Relaxed surfaces of TiWB (C2/m)

Miller indices refer to the conventional cell with roughly a = 7.8 Å, b = 4.7 Å, c = 5.6 Å, beta = 134.0°. A slab's termination, or an adsorbate's site, needn't be the most stable one. Unless it was free, the lattice is the bulk crystal's, which may come from another functional.

A (110) slab with B2Ti6 beyond the crystal's formula (12 B, 16 Ti and 10 W atoms), relaxed in r2SCAN:
38
Lattice="4.6546 0 0 2.3004 8.7651 0 0 0 26.6701" pbc="T T F"
Ti 1.678 0.85 7.543
Ti 1.709 3.228 8.52
Ti 5.256 7.724 8.544
W 4.051 1.524 9.069
B 4.139 3.757 9.1
B 3.008 8.244 9.064
Ti 2.934 5.891 9.21
W 1.793 1.007 10.391
W 5.259 5.354 10.357
B 5.12 3.036 10.49
B 3.964 7.465 10.501
Ti 2.823 3.524 10.937
Ti 6.329 7.905 10.939
Ti 4.137 1.489 12.125
Ti 2.98 5.878 12.095
B 1.871 1.964 12.604
B 5.357 6.341 12.579
W 5.242 4.006 12.712
W 4.073 8.396 12.736
W 6.436 7.895 13.934
W 2.966 3.52 13.958
B 2.852 1.185 14.091
B 1.683 5.562 14.066
Ti 4.071 6.037 14.545
Ti 0.574 1.648 14.575
Ti 5.385 4.001 15.733
Ti 4.18 8.386 15.731
B 4.245 0.061 16.169
B 3.089 4.49 16.18
W 2.949 2.171 16.314
W 1.761 6.519 16.279
Ti 0.62 1.635 17.46
B 4.069 3.768 17.57
W 4.158 6.002 17.601
B 2.847 8.046 17.607
Ti 1.845 4.297 18.15
Ti 5.253 8.566 18.126
Ti 1.876 6.676 19.127

A (110) slab with Ti6W2 beyond the crystal's formula (10 B, 16 Ti and 12 W atoms), relaxed in r2SCAN:
38
Lattice="5.5946 0 0 -0.1918 7.2923 0 0 0 26.6701" pbc="T T F"
Ti 1.371 6.745 7.507
Ti 2.888 2.862 8.182
Ti 3.796 0.531 8.546
Ti 0.489 4.302 8.515
W 3.48 5.209 9.122
B -0.165 6.435 9.088
W 0.821 1.409 9.162
B 2.714 1.542 10.412
W 4.611 2.907 10.386
W 1.689 6.53 10.406
B 5.381 5.204 10.502
Ti 1.637 3.609 10.877
Ti 4.343 7.264 10.979
Ti 0.869 1.334 12.118
Ti 3.556 4.969 12.102
B 5.402 3.396 12.6
B 2.506 7.046 12.597
W 3.501 2.035 12.705
W 0.613 5.656 12.729
W 4.406 7.176 13.941
W 1.71 3.505 13.965
B 5.404 2.143 14.07
B 2.513 5.786 14.073
Ti 1.655 0.571 14.568
Ti 4.342 4.206 14.552
Ti 0.676 5.569 15.691
Ti 3.574 1.931 15.793
B 5.425 0.336 16.168
W 0.6 2.633 16.284
B 2.497 3.997 16.258
W 3.33 6.302 16.264
W 1.731 0.331 17.548
W 4.39 4.131 17.508
B 5.185 6.397 17.582
Ti 1.415 5.009 18.124
Ti 4.722 1.238 18.155
Ti 2.323 2.678 18.488
Ti 3.649 6.087 19.163

A (110) slab with Ti2 beyond the crystal's formula (12 B, 14 Ti and 12 W atoms), relaxed in r2SCAN:
38
Lattice="4.6546 0 0 2.3004 8.7651 0 0 0 26.6701" pbc="T T F"
Ti 1.633 0.883 7.538
Ti 1.723 3.344 8.497
Ti 5.258 7.675 8.546
B 2.999 8.213 9.03
W 4.039 1.532 9.053
B 4.077 3.813 9.086
W 2.922 5.903 9.284
W 1.78 1.015 10.363
W 5.271 5.364 10.357
B 5.107 3.059 10.462
B 3.995 7.485 10.508
Ti 6.347 7.926 10.95
Ti 2.821 3.511 10.969
Ti 4.136 1.494 12.116
Ti 2.984 5.882 12.097
B 1.865 1.958 12.593
B 5.355 6.339 12.579
W 5.242 4 12.705
W 4.072 8.391 12.73
W 6.437 7.899 13.94
W 2.967 3.526 13.965
B 2.853 1.186 14.091
B 1.689 5.568 14.077
Ti 0.57 1.644 14.573
Ti 4.072 6.032 14.554
Ti 5.388 4.014 15.702
Ti 4.162 8.365 15.72
B 4.214 0.04 16.162
B 3.102 4.467 16.208
W 2.937 2.161 16.313
W 1.774 6.511 16.307
W 0.632 1.622 17.386
B 4.131 3.713 17.584
W 4.17 5.993 17.617
B 2.855 8.078 17.64
Ti 5.251 8.615 18.124
Ti 1.831 4.182 18.173
Ti 1.921 6.642 19.132

A (110) slab (8 B, 8 Ti and 8 W atoms), relaxed in r2SCAN:
24
Lattice="4.5378 0 0 1.2074 4.4952 0 0 0 27.9476" pbc="T T F"
Ti 3.912 0.753 7.416
B 4.034 3.142 7.902
W 1.681 2.545 8.079
W 1.608 0.194 9.168
B 5.007 3.964 9.344
Ti 3.984 1.862 9.828
Ti 1.742 2.597 10.945
B 0.707 0.513 11.424
W 4.137 4.304 11.555
W 4.023 1.974 12.805
B 1.713 1.271 12.925
Ti 1.877 3.692 13.389
Ti 4.176 4.393 14.558
B 3.132 2.319 15.022
W 0.822 1.616 15.142
W 1.915 3.78 16.393
B 4.138 3.076 16.523
Ti 3.103 0.993 17.002
Ti 0.861 1.728 18.119
B 5.583 4.121 18.604
W 3.237 3.396 18.78
W 3.164 1.044 19.868
B 0.811 0.448 20.045
Ti 0.933 2.837 20.532

A (110) slab with Ti4W2 beyond the crystal's formula (10 B, 14 Ti and 12 W atoms), relaxed in r2SCAN:
36
Lattice="4.5378 0 0 -2.1231 8.9905 0 0 0 26.6701" pbc="T T F"
Ti 0.439 0.742 8.203
Ti 2.089 2.616 8.54
Ti -1.564 6.882 8.511
B 1.945 4.895 9.093
W -0.397 4.292 9.225
W 0.699 8.778 9.204
W 0.69 6.435 10.336
B 1.675 1.29 10.434
W 4.003 2.011 10.428
B 2.9 5.731 10.503
Ti -1.478 8.18 10.866
Ti 1.891 3.643 11.01
Ti -0.37 4.388 12.119
Ti 0.834 8.903 12.093
B 3.143 2.304 12.635
B -0.22 6.814 12.551
W 0.829 1.615 12.729
W 2.016 6.109 12.699
W -1.43 8.264 13.941
W 1.921 3.77 13.971
B 0.794 7.575 14.035
B -0.381 3.066 14.119
Ti 3.103 0.977 14.577
Ti -0.231 5.492 14.551
Ti 2.046 6.237 15.66
Ti 0.877 1.7 15.804
B 1.037 4.149 16.167
W -0.066 7.869 16.242
B 2.262 8.589 16.236
W 3.247 3.445 16.334
W -0.204 5.588 17.445
W 3.238 1.102 17.466
B 1.992 4.984 17.577
Ti 1.848 7.264 18.13
Ti 0.963 2.998 18.159
Ti 1.083 0.147 18.467

A (110) slab with Ti6W2 beyond the crystal's formula (10 B, 16 Ti and 12 W atoms), relaxed in r2SCAN:
38
Lattice="4.5378 0 0 -2.1231 8.9905 0 0 0 26.6701" pbc="T T F"
Ti 0.824 6.291 7.521
Ti 0.406 0.737 8.166
Ti 2.104 2.644 8.48
Ti -1.504 6.892 8.529
B 1.894 4.948 9.078
W 0.683 8.708 9.116
W -0.404 4.343 9.16
B 1.67 1.273 10.377
W 3.989 2.006 10.397
W 0.696 6.434 10.416
B 2.893 5.727 10.522
Ti -1.474 8.186 10.892
Ti 1.871 3.646 10.975
Ti -0.369 4.387 12.122
Ti 0.835 8.901 12.091
B 3.138 2.299 12.611
B -0.211 6.828 12.592
W 0.827 1.603 12.702
W 2.03 6.116 12.737
W 1.907 3.763 13.933
W -1.428 8.277 13.968
B -0.39 3.052 14.078
B 0.799 7.58 14.059
Ti -0.232 5.493 14.548
Ti 3.102 0.978 14.579
Ti 2.066 6.234 15.695
Ti 0.873 1.693 15.778
B 1.044 4.152 16.148
W 3.241 3.446 16.254
W -0.052 7.874 16.273
B 2.267 8.606 16.293
W -0.197 5.537 17.51
W 3.254 1.172 17.554
B 2.043 4.932 17.592
Ti 0.904 2.987 18.142
Ti 1.833 7.236 18.19
Ti 1.116 0.152 18.504
Ti 3.113 3.589 19.149
